Relaxed structures: I4/mmm In(101) on Fm-3m CeO2(111)

4 cells of In(101) on 3 of CeO2(111), with [1-1-1] along [1-21]; the film is strained by +0.4% and −0.2% in the plane and +0.0% along its normal. The learned potential PET-MAD placed the film on the substrate, for up to three pairs of terminations. DFT then relaxed up to 6 Å on each side of the interface, with the rest of the substrate held and the rest of the film rigid, and the same atoms of each slab alone.

The strained slab of I4/mmm In(101) alone (In20), relaxed in r2SCAN+rVV10:
20
Lattice="0 6.6408 0 -5.7511 -3.3204 0 0 0 24" pbc="T T F"
In -2.824 -1.371 6.647
In -5.692 0.289 6.646
In -2.819 1.955 6.649
In -5.701 -3.033 6.652
In -4.753 -1.383 9.335
In -1.877 0.274 9.335
In -4.746 1.937 9.335
In -1.872 3.599 9.334
In -3.796 0.287 11.987
In -0.921 1.947 11.987
In -3.796 3.607 11.987
In -0.921 5.267 11.987
In -5.723 -3.023 14.616
In -2.848 -1.363 14.616
In -5.723 0.297 14.616
In -2.848 1.958 14.616
In -4.772 -1.344 17.32
In -1.897 0.316 17.32
In -4.772 1.976 17.32
In -1.897 3.636 17.32
